Relaxed surfaces of Ir4SiAs4Rb4Ge3Pt4 (P4mm)

Miller indices refer to the conventional cell with roughly a = 5.7 Å, c = 14.3 Å. A slab's termination, or an adsorbate's site, needn't be the most stable one. Unless it was free, the lattice is the bulk crystal's, which may come from another functional.

A (001) slab with C added as an adsorbate (8 As, 1 C, 6 Ge, 8 Ir, 8 Pt, 8 Rb and 2 Si atoms), relaxed in r2SCAN with the first 18 atoms held:
41
Lattice="5.746 5.746 0 -5.746 5.746 0 0 0 30.0243" pbc="T T F"
Rb -2.873 2.873 7.076
Rb 2.873 2.873 7.076
Ge 0 2.873 8.88
Ge -2.873 5.746 8.88
Ge 2.873 5.746 8.88
Ge 0 8.619 8.88
Pt -1.437 1.437 10.333
Pt 1.437 1.437 10.333
Pt -4.309 4.309 10.333
Pt -1.437 4.309 10.333
Pt 1.437 4.309 10.333
Pt 4.309 4.309 10.333
Pt -1.437 7.182 10.333
Pt 1.437 7.182 10.333
As 0 0 11.767
Ge -2.873 2.873 11.78
Ge 2.873 2.873 11.78
As 0 5.746 11.767
Rb -0.019 2.873 13.918
Rb -2.868 5.728 13.922
Rb 2.879 5.764 13.922
Rb 0.016 8.619 13.892
As -2.844 8.619 15.997
As -2.856 2.873 16.057
Si -0.027 5.743 16.118
Si 5.719 5.75 16.118
Ir 1.395 1.482 17.354
Ir -4.319 4.346 17.365
Ir 1.395 4.264 17.354
Ir 4.311 4.313 17.359
Ir 1.426 7.147 17.364
Ir -1.435 7.179 17.359
Ir -1.411 1.453 17.46
Ir -1.411 4.293 17.46
C 0.172 2.873 18.157
As 2.856 5.703 18.741
As -2.891 5.789 18.742
As 0.017 8.619 18.727
As -1.123 2.873 19.6
Rb 0.053 5.816 20.565
Rb 0.048 11.421 20.565

A (001) slab with C added as an adsorbate (8 As, 1 C, 6 Ge, 8 Ir, 8 Pt, 8 Rb and 2 Si atoms), relaxed in r2SCAN with the first 22 atoms held:
41
Lattice="5.746 5.746 0 -5.746 5.746 0 0 0 30.0243" pbc="T T F"
Rb 0 0 6.997
Rb 0 5.746 6.997
As 0 2.873 8.796
As -2.873 5.746 8.796
As 2.873 5.746 8.796
As 0 8.619 8.796
Ir -1.424 1.424 10.166
Ir 1.424 1.424 10.166
Ir -4.322 4.322 10.166
Ir -1.424 4.322 10.166
Ir 1.424 4.322 10.166
Ir 4.322 4.322 10.166
Ir -1.424 7.17 10.166
Ir 1.424 7.17 10.166
Si 0 0 11.416
Si 0 5.746 11.416
As -2.873 2.873 11.481
As 2.873 2.873 11.481
Rb 0 2.873 13.615
Rb -2.873 5.746 13.615
Rb 2.873 5.746 13.615
Rb 0 8.619 13.615
Ge -2.702 2.862 15.745
Ge 2.702 2.862 15.745
As 0 0.067 15.816
As 0 5.846 15.862
Pt -1.453 10.017 17.022
Pt 1.453 10.017 17.022
Pt -1.693 7.076 17.1
Pt 1.693 7.076 17.1
Pt -1.324 1.5 17.443
Pt 1.324 1.5 17.443
Pt -1.416 4.282 17.355
Pt 1.416 4.282 17.355
Ge 0 8.433 18.302
C 0 2.79 18.369
Ge -2.995 5.631 18.702
Ge 2.995 5.631 18.702
Ge 0 4.31 19.597
Rb -2.825 8.478 20.454
Rb 2.825 8.478 20.454

A (001) slab (8 As, 6 Ge, 8 Ir, 8 Pt, 8 Rb and 2 Si atoms), relaxed in r2SCAN with the first 18 atoms held:
40
Lattice="5.746 5.746 0 -5.746 5.746 0 0 0 30.0243" pbc="T T F"
Rb -2.873 2.873 7.076
Rb 2.873 2.873 7.076
Ge 0 2.873 8.88
Ge -2.873 5.746 8.88
Ge 2.873 5.746 8.88
Ge 0 8.619 8.88
Pt -1.437 1.437 10.333
Pt 1.437 1.437 10.333
Pt -4.309 4.309 10.333
Pt -1.437 4.309 10.333
Pt 1.437 4.309 10.333
Pt 4.309 4.309 10.333
Pt -1.437 7.182 10.333
Pt 1.437 7.182 10.333
As 0 0 11.767
Ge -2.873 2.873 11.78
Ge 2.873 2.873 11.78
As 0 5.746 11.767
Rb -0.006 2.873 13.922
Rb -2.88 5.746 13.922
Rb 2.866 5.746 13.922
Rb -0.005 8.619 13.922
As 2.858 2.873 16.064
Si -0.013 5.746 16.124
Si 5.733 5.746 16.124
As 2.86 8.619 16.064
Ir 1.409 1.424 17.378
Ir -1.437 4.323 17.377
Ir 1.409 4.322 17.378
Ir 4.309 4.323 17.376
Ir -1.437 7.169 17.376
Ir 1.41 7.169 17.377
Ir 4.309 7.169 17.377
Ir 1.41 10.069 17.377
As -0.016 2.873 18.746
As -2.887 5.746 18.745
As 2.859 5.745 18.745
As -0.014 8.619 18.744
Rb -0.013 5.748 20.541
Rb 5.732 5.744 20.54
